Relaxed structures: amorphous SiO2/HfO2 with an oxide layer of 75% U and 25% Sr

Each slab has the added oxide between SiO2 below and HfO2 above. Learned potentials melted, quenched and relaxed it. DFT then relaxed only its middle, for up to 12 steps.

A slab (Hf24O116Si24Sr2U6), relaxed in r2SCAN:
172
Lattice="10.5 0 0 0 10.5 0 0 0 31" pbc="T T F"
O 2.996 5.014 5.46
O 5.246 6.572 5.801
O 5.366 3.873 5.861
Si 4.455 5.193 6.163
O 0.257 4.085 6.425
O 7.318 8.254 6.396
Si 1.819 4.564 6.528
O 7.016 1.911 6.6
O 10.146 8.079 6.75
Si 5.887 7.631 6.886
O 3.101 0.407 6.981
O 2.465 3.141 7.049
Si 5.922 2.995 7.121
O 4.772 8.794 7.138
O 1.563 6.036 7.191
Si 8.675 8.676 7.233
O 8.685 10.321 7.282
Si 8.118 1.306 7.634
Si 0.922 7.451 7.63
O 2.119 8.527 7.567
Si 3.167 1.871 7.729
O 9.255 2.443 7.745
Si 3.418 9.474 7.714
O 4.248 5.209 7.821
O 4.739 2.2 7.877
Si 10.026 3.853 7.878
O 6.521 4.073 8.212
O 9.201 5.213 8.278
O 6.17 6.789 8.259
Si 5.619 5.339 8.731
O 8.483 7.932 8.659
O 7.323 1.287 9.048
O 0.644 3.569 9.032
O 0.328 7.123 9.124
O 2.486 1.594 9.185
Si 9.276 6.598 9.177
O 3.622 9.763 9.317
Si 1.688 2.79 10.005
O 5.181 5.025 10.265
Si 7.791 1.231 10.592
O 2.807 3.813 10.62
O 1.287 10.144 10.57
O 9.231 0.463 10.666
O 8.761 6.423 10.682
Si 2.858 9.754 10.725
O 8.022 2.739 11.149
O 0.82 2.092 11.182
O 5.015 2.456 11.208
Si 4.345 3.925 11.163
Si 0.209 0.587 11.32
O 6.597 0.43 11.361
O 2.757 8.312 11.481
O 3.788 0.204 11.648
Si 5.172 0.998 11.92
Si 9.302 6.344 12.206
O 0.281 7.004 12.347
O 9.361 4.75 12.469
Si 8.383 3.467 12.557
O 4.372 4.444 12.707
O 0.124 0.072 12.834
O 6.968 3.996 13.147
O 8.332 7.126 13.233
U 2.092 7.52 13.273
O 9.274 2.377 13.368
O 5.331 0.979 13.537
Si 5.562 4.4 13.855
O 3.868 8.027 13.926
Si 10.469 10.106 14.352
O 1.887 6.195 14.47
O 5.53 5.805 14.609
Si 8.208 7.901 14.652
O 1.274 9.233 14.721
O 9.114 9.274 14.673
Si 9.885 2.619 14.878
O 6.706 8.397 14.906
O 5.379 3.227 15.025
O 0.86 3.271 15.034
O 10.21 0.95 15.323
Hf 5.031 7.533 15.499
U 5.156 1.176 15.602
O 3.122 1.48 15.59
O 8.781 3.376 15.664
O 8.669 6.983 15.91
O 4.743 9.833 16.134
O 7.37 1.034 16.396
Hf 2.219 3.068 16.426
O 3.343 7.515 16.748
Sr 6.956 3.875 16.938
O 3.369 4.589 16.966
Sr 2.336 9.786 16.992
U 8.853 0.251 17.323
O 5.747 6.457 17.264
O 5.126 1.978 17.485
O 7.457 9.086 17.477
O 10.287 9.501 17.634
O 1.551 1.853 17.784
O 9.316 2.122 17.945
U 7.811 7.218 17.875
Hf 3.811 6.172 18.096
O 8.308 5.482 18.186
O 0.832 4.205 18.706
U 0.255 2.433 19.449
O 6.941 3.363 19.398
O 9.041 0.122 19.525
O 3.981 7.83 19.532
O 6.511 0.408 19.629
O 4.35 3.768 19.633
O 6.637 7.67 19.568
O 3.955 0.367 19.711
O 2.67 5.614 19.652
O 9.226 7.465 19.659
O 1.186 7.571 19.658
O 1.138 0.405 19.833
U 5.365 2.121 19.779
Hf 0.234 5.784 20.084
Hf 0.069 9.187 20.135
O 9.499 4.059 20.152
Hf 5.324 9.212 20.167
O 1.674 2.592 20.883
Hf 3.044 4.262 21.24
Hf 2.727 7.361 21.164
Hf 7.954 0.436 21.303
Hf 2.64 0.464 21.276
Hf 7.858 3.86 21.258
O 6.899 5.585 21.328
Hf 7.844 7.298 21.313
O 6.683 2.138 21.542
O 1.596 9.175 21.516
O 9.296 2.029 21.601
O 6.776 9.187 21.577
O 4.008 2.197 21.696
O 1.454 5.634 21.659
O 9.415 5.971 21.72
O 4.063 9.302 21.735
O 9.338 9.285 21.721
O 4.105 5.847 21.795
O 2.929 0.504 23.386
O 8.18 0.504 23.375
O 2.93 3.982 23.384
O 8.181 3.981 23.376
O 2.942 7.492 23.381
O 8.193 7.492 23.371
O 0.21 0.495 23.581
O 5.458 0.494 23.58
O 0.21 3.988 23.582
O 5.459 3.988 23.58
O 0.22 7.491 23.572
O 5.469 7.492 23.568
Hf 4.342 2.242 23.872
Hf 9.593 2.24 23.865
Hf 4.354 5.74 23.862
Hf 9.606 5.739 23.858
Hf 4.353 9.242 23.864
Hf 9.606 9.241 23.856
Hf 1.683 0.492 24.972
Hf 6.937 0.493 24.964
Hf 1.685 3.987 24.971
Hf 6.937 3.987 24.964
Hf 1.691 7.49 24.965
Hf 6.943 7.491 24.956
O 8.23 2.242 25.344
O 2.988 5.74 25.335
O 8.238 5.74 25.327
O 2.987 9.243 25.336
O 8.238 9.244 25.325
O 0.536 2.24 25.394
O 2.979 2.243 25.353
O 5.788 2.242 25.393
O 0.547 5.744 25.389
O 5.798 5.745 25.385
O 0.546 9.238 25.388
O 5.799 9.239 25.386

A slab (Hf24O116Si24Sr2U6), relaxed in r2SCAN:
172
Lattice="10.5 0 0 0 10.5 0 0 0 30" pbc="T T F"
O 10.183 8.895 5.114
O 0.717 1.18 5.337
O 9.416 6.224 5.385
O 10.373 3.712 5.463
O 7.665 4.291 5.735
O 4.187 0.811 5.832
Si 0.645 10.102 5.809
O 5.076 3.48 5.877
Si 9.2 7.764 5.88
O 7.568 8.087 5.934
O 2.51 2.918 6.014
Si 9.216 4.729 6.039
O 2.205 9.547 5.965
Si 0.905 2.618 6.14
O 4.89 8.663 6.287
Si 3.995 2.358 6.406
O 5.842 6.102 6.444
Si 6.223 4.49 6.483
Si 3.746 9.859 6.505
Si 6.169 7.696 6.743
O 10.27 10.38 7.142
O 9.73 7.758 7.415
O 9.373 4.705 7.669
O 0.59 2.769 7.76
O 4.166 2.169 8.026
O 6.368 3.982 8.01
O 3.679 10.112 8.126
Si 9.988 9.17 8.156
O 6.127 0.39 8.307
O 6.428 7.874 8.366
Si 10.389 3.931 8.682
Si 4.596 0.791 8.789
O 0.977 9.071 8.776
O 8.571 9.499 8.833
Si 7.512 0.171 9.192
O 8.388 1.515 9.168
O 0.643 5.278 9.253
Si 6.271 4.237 9.609
O 6.78 5.729 9.768
Si 6.581 7.294 9.863
O 9.927 3.295 10.07
O 4.344 0.744 10.393
Si 1.101 8.803 10.381
Si 8.616 2.458 10.468
O 7.317 3.38 10.477
O 4.894 3.978 10.474
O 1.562 7.277 10.66
O 5.201 7.596 10.679
O 7.873 7.757 10.728
Si 0.939 5.781 10.765
O 7.395 10.256 10.764
O 10.106 9.142 10.922
O 2.166 9.828 11.005
O 1.925 4.597 11.244
Si 8.512 9.14 11.291
Si 3.158 0.483 11.497
O 2.386 1.901 11.641
O 8.942 1.855 11.922
O 10.275 5.947 11.916
Si 4.942 4.036 12.131
Si 5.057 7.182 12.243
Si 2.119 3.378 12.266
O 5.317 5.598 12.45
O 5.721 2.754 12.708
O 3.653 7.711 12.857
O 8.652 9.326 12.894
O 3.51 3.865 12.98
O 6.173 8.015 13.048
O 3.716 10.436 12.981
O 6.585 0.208 13.175
O 0.985 3.352 13.385
Si 9.76 5.935 13.457
O 8.876 4.545 13.606
O 8.471 6.879 13.823
Si 3.375 8.994 13.843
U 9.448 2.583 13.86
U 5.769 1.266 14.339
O 1.816 8.919 14.254
U 7.554 8.579 14.463
O 10.306 1.022 14.566
O 0.375 6.308 14.576
O 7.487 2.468 14.812
O 5.615 4.541 14.804
O 4.35 8.957 15.154
Sr 3.132 4.341 15.41
O 4.671 2.114 15.503
O 9.941 3.269 15.646
O 6.987 10.009 15.639
O 6.495 7.177 15.703
O 9.54 8.632 15.741
U 7.011 4.875 15.881
U 0.894 8.028 15.962
O 2.602 7.052 16.214
O 1.919 2.392 16.438
U 0.288 1.594 16.761
O 8.559 5.43 16.781
Hf 4.693 7.593 16.756
O 1.482 9.868 16.787
O 9.04 1.121 16.91
O 4.957 5.568 16.981
O 6.876 3.719 17.615
Sr 8.437 9.509 17.959
O 6.048 8.349 18.073
O 0.332 8.127 18.28
O 0.058 3.083 18.546
O 3.491 8.431 18.476
O 3.295 3.327 18.719
O 0.095 0.435 18.771
O 6.627 0.45 18.755
O 3.382 0.481 18.808
O 10.398 5.6 18.814
O 3.207 5.774 18.84
Hf 5.002 4.62 18.911
Hf 8.586 4.613 18.859
Hf 1.697 9.676 18.943
O 6.857 5.728 18.952
Hf 5.029 9.785 19.142
Hf 1.599 4.419 19.241
O 8.47 2.979 20.011
O 8.561 8.16 19.998
O 5.354 2.988 20.097
Hf 3.388 1.908 20.25
Hf 10.352 7.142 20.155
Hf 6.924 1.667 20.291
Hf 10.334 1.763 20.263
Hf 3.351 7.147 20.293
Hf 6.877 7.149 20.316
O 1.633 8.291 20.449
O 5.147 8.312 20.54
O 1.587 3.012 20.628
O 1.657 0.502 20.715
O 5.008 5.736 20.683
O 8.659 5.717 20.701
O 5.063 0.538 20.804
O 8.664 0.581 20.783
O 1.588 5.775 20.771
O 3.362 1.674 22.395
O 6.861 1.672 22.395
O 10.368 1.676 22.396
O 3.36 6.924 22.393
O 6.865 6.92 22.391
O 10.372 6.926 22.394
O 3.358 4.396 22.591
O 6.861 4.394 22.588
O 10.362 4.397 22.588
O 3.363 9.647 22.594
O 6.862 9.644 22.589
O 10.364 9.647 22.593
Hf 1.613 0.262 22.881
Hf 5.111 0.26 22.88
Hf 8.611 0.259 22.88
Hf 1.611 5.513 22.877
Hf 5.109 5.509 22.873
Hf 8.61 5.509 22.876
Hf 3.358 2.924 23.98
Hf 6.859 2.922 23.98
Hf 10.361 2.926 23.98
Hf 3.362 8.173 23.98
Hf 6.862 8.17 23.978
Hf 10.365 8.175 23.982
O 5.113 6.875 24.347
O 8.612 6.877 24.347
O 1.612 1.632 24.353
O 5.11 1.627 24.353
O 8.607 1.627 24.351
O 1.608 4.074 24.407
O 5.11 4.068 24.401
O 8.61 4.07 24.402
O 1.612 6.88 24.354
O 1.614 9.322 24.41
O 5.114 9.317 24.405
O 8.61 9.319 24.406

A slab (Hf24O116Si24Sr2U6), relaxed in r2SCAN:
172
Lattice="10.5 0 0 0 10.5 0 0 0 30" pbc="T T F"
O 1.71 0.561 5.17
O 2.025 3.406 5.298
O 9.518 6.581 5.55
O 8.828 3.955 5.609
O 2.77 6.049 5.56
O 10.242 9.147 5.644
O 4.935 7.755 5.673
O 2.35 8.626 5.678
Si 1.447 2 5.891
O 10.325 1.927 6.014
Si 1.227 9.735 6.013
O 7.623 1.511 6.119
Si 3.375 7.465 6.128
O 7.717 8.217 6.224
Si 2.111 4.739 6.274
Si 9.323 7.994 6.332
Si 8.882 2.516 6.386
Si 9.522 5.212 6.392
Si 6.15 8.318 6.644
O 5.924 9.937 6.737
O 0.576 4.932 6.772
Si 6.875 0.625 7.285
O 2.175 1.933 7.348
O 3.033 4.495 7.569
O 1.116 10.161 7.603
O 8.635 5.38 7.76
O 3.365 7.484 7.754
O 9.944 7.774 7.838
O 8.842 2.826 7.983
O 5.944 7.46 8.024
O 8.086 10.448 8.13
O 5.98 1.523 8.277
Si 1.67 0.915 8.5
Si 8.258 4.146 8.735
Si 4.543 7.228 8.843
O 6.67 3.954 8.958
O 2.995 0.12 9.096
Si 3.415 4.453 9.144
Si 5.776 2.672 9.371
O 4.248 3.107 9.377
Si 10.412 8.113 9.351
O 4.349 5.751 9.459
O 1.485 8.385 9.648
O 0.796 1.326 9.735
Si 8.422 10.441 9.723
O 9.573 9.356 9.925
O 4.148 8.352 9.967
Si 2.797 9.29 10.009
O 9.039 4.349 10.138
O 2.226 4.315 10.239
O 9.944 6.817 10.153
O 8.922 1.336 10.402
O 7.052 10.113 10.548
O 6.127 2.114 10.841
Si 9.611 5.548 11.049
Si 10.405 1.387 11.134
Si 6.366 0.693 11.544
O 2.557 9.941 11.486
O 0.474 2.808 11.695
Si 1.516 4.029 11.679
O 0.523 5.296 11.863
O 4.967 0.069 12.026
O 8.664 5.918 12.278
O 10.418 0.377 12.358
Si 3.522 10.447 12.645
O 7.22 0.896 12.899
O 2.539 3.851 12.94
O 9.028 8.495 12.916
O 1.329 7.588 13.241
O 3.066 1.325 13.402
O 6.112 5.956 13.582
U 9.75 6.963 13.754
O 3.413 9.276 13.755
O 6.493 8.863 13.957
Si 2.966 2.843 14.14
Si 2.594 7.922 14.142
U 7.966 10.014 14.251
O 3.736 6.824 14.433
Sr 0.945 0.363 14.517
O 10.238 5.529 14.73
O 8.811 1.079 14.929
O 4.282 3.332 14.977
U 5.775 6.953 15.002
O 1.851 2.599 15.299
O 9.821 9.005 15.266
O 8.018 6.987 15.36
O 1.962 8.389 15.551
O 6.396 5.161 16.281
O 7.647 9.708 16.417
O 5.189 8.23 16.495
O 2.826 0.238 16.618
O 6.729 2.376 16.633
O 8.994 3.707 16.704
O 10.452 1.479 16.805
Hf 5.09 3.559 16.776
Hf 8.299 5.524 16.915
U 8.535 1.78 17.129
O 10.06 6.719 17.229
U 9.458 8.609 17.27
U 2.953 8.969 17.289
Hf 1.911 2.199 17.353
O 0.853 9.337 17.774
O 2.786 7.276 17.931
O 3.973 2.278 18.018
O 4.468 4.941 18.026
O 7.703 7.55 18.008
Hf 6.225 9.076 18.198
O 6.707 0.486 18.399
O 9.182 10.409 18.444
O 1.439 3.692 18.485
O 8.152 5.255 18.907
O 4.373 9.637 18.892
O 1.296 1.168 19.013
O 8.295 2.345 19.23
Sr 1.009 6.091 19.401
O 5.25 7.314 19.357
O 9.848 8.225 19.532
Hf 0.58 9.911 19.789
Hf 4.776 5.247 19.908
Hf 7.885 0.496 20.096
Hf 4.586 2.073 20.124
O 5.977 3.567 20.075
Hf 8.057 7.151 20.136
O 2.188 8.854 20.1
O 7.186 9.038 20.081
Hf 1.463 2.724 20.37
O 3.306 3.702 20.408
Hf 8.268 4.022 20.51
Hf 4.012 8.258 20.549
O 10.166 3.562 20.62
O 3.187 6.39 20.756
O 9.826 0.538 20.894
O 6.135 0.982 20.924
O 2.906 1.144 20.882
O 6.609 5.906 20.914
O 9.513 6.009 20.889
O 1.101 2.277 22.476
O 4.607 2.273 22.482
O 8.107 2.28 22.487
O 1.106 7.523 22.472
O 4.616 7.521 22.477
O 8.122 7.528 22.481
O 1.111 4.995 22.674
O 4.612 4.994 22.678
O 8.111 5.001 22.684
O 1.109 10.249 22.666
O 4.614 10.246 22.669
O 8.112 10.25 22.676
Hf 2.86 0.861 22.955
Hf 6.362 0.864 22.968
Hf 9.86 0.868 22.961
Hf 2.861 6.107 22.959
Hf 6.362 6.112 22.966
Hf 9.864 6.116 22.963
Hf 1.108 3.524 24.065
Hf 4.608 3.523 24.069
Hf 8.109 3.53 24.074
Hf 1.112 8.777 24.056
Hf 4.614 8.775 24.06
Hf 8.117 8.778 24.066
O 2.853 2.227 24.43
O 6.355 2.23 24.443
O 9.86 2.235 24.439
O 2.862 7.48 24.425
O 6.367 7.481 24.436
O 9.872 7.484 24.438
O 2.859 4.671 24.493
O 6.356 4.673 24.498
O 9.861 4.678 24.494
O 2.863 9.921 24.48
O 6.362 9.921 24.49
O 9.865 9.928 24.488

A slab (Hf24O116Si24Sr2U6), relaxed in r2SCAN:
172
Lattice="10.5 0 0 0 10.5 0 0 0 30" pbc="T T F"
O 8.546 9.016 5.074
O 9.991 1.163 5.271
O 8.214 6.169 5.304
O 1.482 3.083 5.7
O 9.409 3.753 5.717
Si 7.879 7.685 5.838
Si 9.007 10.452 5.826
O 6.736 4.058 5.9
O 7.59 0.715 6.043
O 2.165 5.665 5.983
O 6.249 7.796 5.993
Si 10.462 2.546 6.06
Si 8.198 4.75 6.147
O 4.088 3.887 6.32
O 3.49 7.952 6.287
Si 2.477 4.132 6.468
O 5.176 10.099 6.509
Si 4.969 8.501 6.731
Si 5.566 3.624 6.948
Si 2.273 7.023 6.881
O 0.841 7.789 6.93
Si 6.334 0.602 7.061
O 9.816 9.944 7.151
O 5.664 2.043 7.261
O 8.616 7.689 7.275
O 10.492 2.224 7.643
Si 10.016 8.405 7.652
O 8.33 4.993 7.764
O 2.137 4.033 8.053
O 5.89 4.426 8.347
O 4.992 8.235 8.32
O 6.987 0.029 8.426
O 2.608 6.528 8.406
Si 7.31 4.896 9.028
Si 0.412 1.787 9.122
O 1.934 1.184 9.247
Si 1.988 5.223 9.153
O 10.385 8.388 9.258
O 0.38 5.43 9.464
O 6.886 6.412 9.477
O 9.66 0.902 9.622
Si 5.693 7.505 9.627
O 4.503 0.188 9.92
Si 6.165 10.315 9.88
O 8.336 4.177 10.05
O 0.341 3.031 10.18
Si 2.871 0.362 10.332
Si 9.943 4.4 10.33
O 6.31 8.791 10.387
O 2.871 4.873 10.457
O 4.509 6.9 10.512
O 1.904 9.564 10.626
O 7.233 0.58 10.843
Si 0.396 8.811 10.773
Si 8.861 0.544 10.992
Si 4.066 5.59 11.343
O 9.629 9.675 11.387
O 5.397 4.639 11.511
O 2.904 1.218 11.724
O 10.021 4.735 11.883
O 0.671 7.72 11.95
O 9.128 1.687 12.118
O 5.227 2.257 12.52
Sr 0.735 2.783 12.825
Si 5.837 3.757 12.838
O 3.462 6 12.756
O 8.531 7.071 12.834
Si 3.755 1.85 12.986
O 7.42 3.464 13.001
O 0.883 0.103 13.424
O 2.961 3.183 13.428
U 10.046 6.316 13.388
Si 8.219 2.11 13.464
O 1.061 5.282 13.935
O 7.419 0.883 13.99
O 5.214 4.456 14.135
O 3.784 0.761 14.207
U 1.698 9.272 14.324
O 9.406 2.557 14.521
Hf 3.259 5.007 14.461
O 2.622 7.746 14.677
O 0.041 7.849 14.84
O 8.699 5.23 15.028
Sr 6.104 9.96 15.081
O 1.454 1.918 15.314
O 4.09 6.165 15.909
O 0.196 10.036 15.956
O 2.982 9.751 16.103
Hf 3.394 1.38 16.235
O 3.767 3.396 16.167
O 8.021 8.257 16.23
U 10.363 1.601 16.307
O 1.84 5.133 16.401
O 6.551 3.442 16.626
U 8.344 4.519 16.744
O 5.464 8.29 16.724
O 5.261 1.045 16.871
O 6.65 5.963 16.904
Hf 9.995 8.27 16.889
O 8.631 1.527 16.966
O 10.346 3.631 17.053
Hf 4.912 4.763 17.109
Si 6.852 7.596 17.128
Hf 3.445 7.919 17.087
O 9.626 6.166 17.37
O 1.369 7.546 17.501
O 1.961 1.207 17.701
U 1.146 5.306 18.072
Hf 6.322 1.974 18.281
O 3.586 6.15 18.404
O 9.696 9.505 18.426
O 8.039 3.803 18.639
O 7.291 7.652 18.664
O 3.855 8.789 18.844
O 5.196 3.707 18.863
O 2.381 3.631 19.039
O 7.523 0.477 19.08
Hf 1.587 1.754 19.531
O 10.229 2.336 19.494
O 5.023 1.259 19.59
O 0.169 5.119 19.678
U 9.151 0.137 20.099
Hf 3.882 7.197 20.339
O 0.587 0.121 20.352
Hf 3.9 3.87 20.42
O 5.46 5.981 20.417
Hf 9.066 3.785 20.467
Hf 7.077 7.197 20.532
Hf 4.423 10.121 20.531
O 5.557 8.592 20.806
O 2.931 2.058 20.986
O 8.151 2.093 21.004
O 2.869 5.489 20.966
O 8.095 5.47 20.977
O 8.209 8.943 20.98
O 2.879 8.944 21.063
O 4.142 0.213 22.629
O 9.394 0.215 22.637
O 4.141 3.717 22.631
O 9.391 3.718 22.637
O 4.143 7.216 22.629
O 9.393 7.214 22.636
O 1.614 0.22 22.828
O 6.866 0.222 22.828
O 1.613 3.72 22.826
O 6.865 3.721 22.829
O 1.615 7.219 22.828
O 6.867 7.221 22.83
Hf 2.728 1.971 23.113
Hf 7.98 1.971 23.12
Hf 2.729 5.47 23.114
Hf 7.981 5.471 23.122
Hf 2.73 8.97 23.114
Hf 7.982 8.971 23.121
Hf 0.146 0.219 24.221
Hf 5.393 0.219 24.214
Hf 0.146 3.719 24.22
Hf 5.394 3.72 24.215
Hf 0.146 7.219 24.22
Hf 5.394 7.22 24.215
O 1.292 1.971 24.642
O 4.099 1.968 24.584
O 6.54 1.97 24.642
O 9.35 1.971 24.593
O 1.294 5.469 24.64
O 4.101 5.471 24.585
O 6.54 5.47 24.643
O 9.351 5.471 24.596
O 1.292 8.971 24.64
O 4.1 8.968 24.587
O 6.54 8.972 24.642
O 9.352 8.967 24.595

A slab (Hf24O116Si24Sr2U6), relaxed in r2SCAN:
172
Lattice="10.5 0 0 0 10.5 0 0 0 30" pbc="T T F"
O 1.194 2.421 5.107
O 9.444 0.815 5.467
O 3.773 2.955 5.533
O 1.853 4.984 5.49
O 1.628 7.661 5.585
O 5.391 8.342 5.741
Si 2.246 3.444 5.825
O 3.962 6.274 5.811
O 7.312 9.922 5.766
O 5.031 0.62 5.881
Si 0.433 1.247 5.929
O 1.341 10.381 5.886
O 9.752 8.802 6.056
Si 2.404 6.354 6.18
O 6.418 5.698 6.312
Si 0.856 8.887 6.324
Si 8.786 10.09 6.319
Si 4.861 2.137 6.44
Si 5.823 9.786 6.355
O 6.269 3.005 6.452
Si 5.295 6.881 6.455
Si 6.443 4.4 7.304
O 0.125 1.775 7.433
O 2.088 3.343 7.424
O 2.34 6.485 7.809
O 1.108 8.76 7.921
O 8.699 10.322 7.934
O 4.353 1.982 7.991
O 5.719 9.681 7.984
O 5.27 7.155 8.057
O 5.158 4.375 8.3
O 7.704 4.504 8.335
Si 0.986 2.712 8.413
Si 1.553 7.498 8.823
Si 5.941 8.342 8.912
O 0.121 3.906 9.06
O 7.556 8.274 9.141
Si 4.634 3.103 9.18
O 0.294 6.613 9.329
Si 8.194 9.753 9.331
O 1.539 1.726 9.553
O 7.074 0.332 9.765
O 3.416 3.76 10.039
Si 7.789 4.43 9.968
Si 0.074 5.185 10.036
O 8.108 2.82 10.205
O 2.282 8.009 10.163
O 5.55 2.308 10.31
O 5.253 8.592 10.343
Si 7.033 1.702 10.561
O 9.08 5.2 10.614
O 9.238 9.763 10.582
O 6.48 4.901 10.678
Si 1.483 1.307 11.099
O 1.248 4.904 11.13
O 2.262 10.419 11.245
Si 2.546 3.967 11.376
Si 2.324 8.833 11.554
O 10.473 1.238 11.693
Si 9.229 0.241 11.876
O 2.179 2.492 11.944
O 7.808 1.104 12.015
Si 5.231 8.73 11.987
O 3.649 8.443 12.35
O 5.438 10.306 12.494
O 3.326 4.701 12.602
O 1.081 8.544 12.584
O 6.168 7.726 12.73
Sr 5.99 5.428 12.808
O 9.429 9.923 13.28
O 5.855 2.58 13.372
Si 0.399 9.321 13.815
U 6.359 0.95 13.988
Si 2.891 4.68 14.195
O 1.159 0.163 14.343
O 1.815 5.841 14.568
O 2.452 3.225 14.688
O 4.336 5.117 14.831
O 6.845 9.806 14.833
O 7.207 4.727 14.984
O 0.047 8.378 15.099
O 7.987 1.812 15.321
Hf 1.387 1.748 15.517
O 10.27 3.02 15.544
O 5.223 0.921 15.898
O 9.661 5.648 15.864
O 3.726 9.353 16.135
U 8.53 3.634 16.19
Sr 9.02 10.153 16.182
U 0.782 6.571 16.274
O 5.492 7.109 16.26
O 6.085 3.238 16.507
U 5.609 5.186 16.457
U 5.402 9.332 16.718
O 2.78 1.557 16.986
O 0.379 0.873 17.056
O 2.049 7.809 17.125
O 1.459 4.993 17.236
O 7.537 5.152 17.396
O 7.253 8.951 17.424
Hf 4.718 2.081 17.533
O 3.965 4.141 17.597
O 8.79 3.234 18.331
O 5.237 0.326 18.442
Hf 1.637 0.995 18.634
O 5.029 8.388 18.719
O 0.356 6.82 18.784
O 0.89 2.854 18.925
O 6.025 2.945 19.024
Hf 2.409 4.235 18.955
O 5.837 5.962 19.001
O 0.481 9.682 18.988
Hf 7.021 7.784 19.145
O 2.939 6.304 19.177
O 3.365 2.257 19.343
U 1.929 8.107 19.297
Hf 7.378 4.454 19.375
O 2.934 10.017 19.378
O 8.334 6.336 19.499
O 8.343 8.894 20.046
Hf 4.746 9.737 20.314
O 8.787 1.203 20.367
Hf 9.987 2.753 20.402
Hf 4.537 6.275 20.537
Hf 4.858 2.824 20.612
O 3.587 4.472 20.64
Hf 9.993 6.127 20.57
Hf 9.775 10.039 20.62
O 8.82 4.346 20.816
O 0.852 4.66 20.803
O 0.831 1.078 20.91
O 3.394 8.07 20.855
O 5.596 0.957 21.044
O 0.574 7.976 21.033
O 5.994 8.009 20.963
O 6.078 4.53 21.075
O 4.82 2.78 22.661
O 10.07 2.781 22.659
O 4.818 6.283 22.66
O 10.068 6.283 22.658
O 4.818 9.781 22.658
O 10.069 9.784 22.658
O 2.098 2.774 22.855
O 7.347 2.776 22.856
O 2.097 6.273 22.855
O 7.347 6.274 22.857
O 2.097 9.774 22.855
O 7.347 9.774 22.855
Hf 0.984 1.024 23.144
Hf 6.234 1.024 23.143
Hf 0.984 4.524 23.143
Hf 6.234 4.526 23.145
Hf 0.985 8.025 23.141
Hf 6.234 8.024 23.143
Hf 3.57 2.773 24.245
Hf 8.821 2.775 24.245
Hf 3.569 6.274 24.244
Hf 8.821 6.274 24.243
Hf 3.57 9.773 24.243
Hf 8.82 9.774 24.244
O 4.866 1.026 24.616
O 10.116 1.029 24.617
O 4.865 4.529 24.616
O 10.116 4.53 24.614
O 4.865 8.029 24.616
O 10.116 8.029 24.614
O 2.425 1.023 24.669
O 7.675 1.024 24.668
O 2.424 4.523 24.67
O 7.675 4.524 24.672
O 2.425 8.023 24.668
O 7.676 8.024 24.669
